Relaxed structures: R-3m RbNdS2(0001) on P-3m1 HfS2(0001)

6 cells of RbNdS2(0001) on 8 of HfS2(0001), with [1-100] along [11-20]; the film is strained by −0.1% and −0.1% in the plane and +0.2% along its normal. The learned potential PET-MAD placed the film on the substrate, for up to three pairs of terminations. DFT then relaxed up to 6 Å on each side of the interface, with the rest of the substrate held and the rest of the film rigid, and the same atoms of each slab alone.

The interface (32 Hf, 18 Nd, 18 Rb and 100 S atoms), relaxed in r2SCAN+rVV10:
168
Lattice="7.2596 0 0 0 12.5741 0 0 0 60.48" pbc="T T F"
S 1.813 1.04 7.274
S 5.443 1.04 7.274
S 3.628 4.183 7.274
S 7.258 4.183 7.274
S 1.813 7.327 7.274
S 5.443 7.327 7.274
S 3.628 10.47 7.274
S 7.258 10.47 7.274
Hf 1.81 3.13 8.709
Hf 5.439 3.13 8.709
Hf 3.624 6.273 8.709
Hf 7.254 6.273 8.709
Hf 1.81 9.417 8.709
Hf 5.439 9.417 8.709
Hf 3.624 12.56 8.709
Hf 7.254 12.56 8.709
S 3.626 2.088 10.144
S 7.256 2.088 10.144
S 1.812 5.232 10.144
S 5.441 5.232 10.144
S 3.626 8.375 10.144
S 7.256 8.375 10.144
S 1.812 11.519 10.144
S 5.441 11.519 10.144
S 1.815 1.048 13.155
S 5.445 1.048 13.155
S 0 4.191 13.155
S 3.63 4.191 13.155
S 1.815 7.335 13.155
S 5.445 7.335 13.155
S 0 10.478 13.155
S 3.63 10.478 13.155
Hf 0 0 14.591
Hf 3.63 0 14.591
Hf 1.815 3.143 14.591
Hf 5.445 3.143 14.591
Hf 0 6.287 14.591
Hf 3.63 6.287 14.591
Hf 1.815 9.431 14.591
Hf 5.445 9.431 14.591
S 0 2.096 16.027
S 3.63 2.096 16.027
S 1.815 5.239 16.027
S 5.445 5.239 16.027
S 0 8.383 16.027
S 3.63 8.383 16.027
S 1.815 11.526 16.027
S 5.445 11.526 16.027
S 1.815 1.048 19.04
S 5.445 1.048 19.04
S 0 4.191 19.04
S 3.63 4.191 19.04
S 1.815 7.335 19.04
S 5.445 7.335 19.04
S 0 10.478 19.04
S 3.63 10.478 19.04
Hf 0 0 20.476
Hf 3.63 0 20.476
Hf 1.815 3.143 20.476
Hf 5.445 3.143 20.476
Hf 0 6.287 20.476
Hf 3.63 6.287 20.476
Hf 1.815 9.431 20.476
Hf 5.445 9.431 20.476
S 0 2.096 21.912
S 3.63 2.096 21.912
S 1.815 5.239 21.912
S 5.445 5.239 21.912
S 0 8.383 21.912
S 3.63 8.383 21.912
S 1.815 11.526 21.912
S 5.445 11.526 21.912
S 1.813 1.01 24.9
S 5.429 1.033 24.907
S 3.629 4.195 24.87
S 7.244 4.177 24.864
S 1.817 7.345 24.884
S 5.439 7.358 24.89
S 3.628 10.48 24.926
S 7.247 10.466 24.919
Hf 1.815 3.132 26.275
Hf 5.424 3.153 26.317
Hf 3.638 6.297 26.316
Hf 7.25 6.278 26.281
Hf 1.815 9.424 26.332
Hf 7.24 12.567 26.332
Hf 3.632 0.004 26.369
Hf 5.431 9.437 26.371
S 1.818 5.229 27.729
S 3.609 2.12 27.787
S 7.247 2.122 27.757
S 5.451 5.248 27.77
S 0 8.352 27.792
S 3.613 8.374 27.804
S 1.799 11.533 27.817
S 5.447 11.532 27.827
Rb 1.142 1.323 30.728
Rb 0.981 9.759 30.733
Rb 0.789 5.587 30.783
S 5.874 1.361 32.867
S 2.154 3.469 32.853
S 5.82 5.557 32.948
S 2.143 7.645 32.865
S 5.854 9.736 32.893
S 2.18 11.826 32.868
Nd 3.436 1.364 34.316
Nd 3.395 5.553 34.341
Nd 3.424 9.736 34.33
Nd 7.017 3.446 34.397
Nd 7.011 7.654 34.418
Nd 7.023 11.84 34.383
S 1.013 1.357 35.914
S 4.586 3.447 35.906
S 0.991 5.547 35.937
S 4.58 7.649 35.919
S 1.005 9.75 35.927
S 4.597 11.843 35.896
Rb 5.821 1.36 38.193
Rb 2.191 3.455 38.193
Rb 5.821 5.551 38.193
Rb 2.191 7.647 38.193
Rb 5.821 9.742 38.193
Rb 2.191 11.838 38.193
S 3.401 1.36 40.491
S 7.031 3.455 40.491
S 3.401 5.551 40.491
S 7.031 7.647 40.491
S 3.401 9.742 40.491
S 7.031 11.838 40.491
Nd 0.981 1.36 42.019
Nd 4.611 3.455 42.019
Nd 0.981 5.551 42.019
Nd 4.611 7.647 42.019
Nd 0.981 9.742 42.019
Nd 4.611 11.838 42.019
S 5.821 1.36 43.548
S 2.191 3.455 43.548
S 5.821 5.551 43.548
S 2.191 7.647 43.548
S 5.821 9.742 43.548
S 2.191 11.838 43.548
Rb 3.401 1.36 45.846
Rb 7.031 3.455 45.846
Rb 3.401 5.551 45.846
Rb 7.031 7.647 45.846
Rb 3.401 9.742 45.846
Rb 7.031 11.838 45.846
S 0.955 1.361 48.104
S 4.632 3.456 48.103
S 0.955 5.553 48.104
S 4.632 7.647 48.103
S 0.955 9.744 48.104
S 4.632 11.839 48.103
Nd 5.8 1.357 49.713
Nd 2.205 3.455 49.651
Nd 5.8 5.548 49.713
Nd 2.205 7.646 49.651
Nd 5.8 9.739 49.713
Nd 2.205 11.837 49.651
S 3.383 1.361 51.228
S 3.383 5.552 51.228
S 3.383 9.743 51.228
S 7.054 3.454 51.27
S 7.054 7.645 51.27
S 7.054 11.837 51.27
Rb 0.997 1.355 53.261
Rb 0.997 5.546 53.261
Rb 0.997 9.737 53.261

The strained slab of R-3m RbNdS2(0001) alone (18 Nd, 18 Rb and 36 S atoms), relaxed in r2SCAN+rVV10:
72
Lattice="7.2596 0 0 0 12.5741 0 0 0 35.84" pbc="T T F"
Rb 0.942 1.36 6.777
Rb 0.942 5.551 6.777
Rb 0.941 9.743 6.777
S 2.166 3.456 8.721
S 2.165 7.647 8.72
S 2.166 11.838 8.721
S 5.841 1.36 8.772
S 5.841 5.551 8.773
S 5.841 9.743 8.773
Nd 3.425 1.36 10.237
Nd 3.425 5.551 10.237
Nd 3.425 9.742 10.237
Nd 7.01 3.456 10.308
Nd 7.01 7.647 10.308
Nd 7.01 11.838 10.308
S 1.009 1.36 11.807
S 4.585 3.456 11.794
S 1.009 5.551 11.807
S 4.585 7.647 11.794
S 1.009 9.743 11.807
S 4.585 11.838 11.794
Rb 5.822 1.359 14.096
Rb 2.192 3.454 14.096
Rb 5.822 5.55 14.096
Rb 2.192 7.646 14.096
Rb 5.822 9.742 14.096
Rb 2.192 11.837 14.096
S 3.402 1.359 16.394
S 7.032 3.454 16.394
S 3.402 5.55 16.394
S 7.032 7.646 16.394
S 3.402 9.742 16.394
S 7.032 11.837 16.394
Nd 0.982 1.359 17.922
Nd 4.612 3.454 17.922
Nd 0.982 5.55 17.922
Nd 4.612 7.646 17.922
Nd 0.982 9.742 17.922
Nd 4.612 11.837 17.922
S 5.822 1.359 19.451
S 2.192 3.454 19.451
S 5.822 5.55 19.451
S 2.192 7.646 19.451
S 5.822 9.742 19.451
S 2.192 11.837 19.451
Rb 3.402 1.359 21.749
Rb 7.032 3.454 21.749
Rb 3.402 5.55 21.749
Rb 7.032 7.646 21.749
Rb 3.402 9.742 21.749
Rb 7.032 11.837 21.749
S 0.956 1.36 24.007
S 4.633 3.455 24.006
S 0.956 5.552 24.007
S 4.633 7.647 24.006
S 0.956 9.743 24.007
S 4.633 11.838 24.006
Nd 5.801 1.356 25.616
Nd 2.206 3.454 25.553
Nd 5.801 5.547 25.616
Nd 2.206 7.645 25.553
Nd 5.801 9.739 25.616
Nd 2.206 11.836 25.553
S 3.384 1.36 27.131
S 3.384 5.551 27.131
S 3.384 9.742 27.131
S 7.055 3.453 27.173
S 7.055 7.645 27.173
S 7.055 11.836 27.173
Rb 0.998 1.354 29.164
Rb 0.998 5.545 29.164
Rb 0.998 9.736 29.164
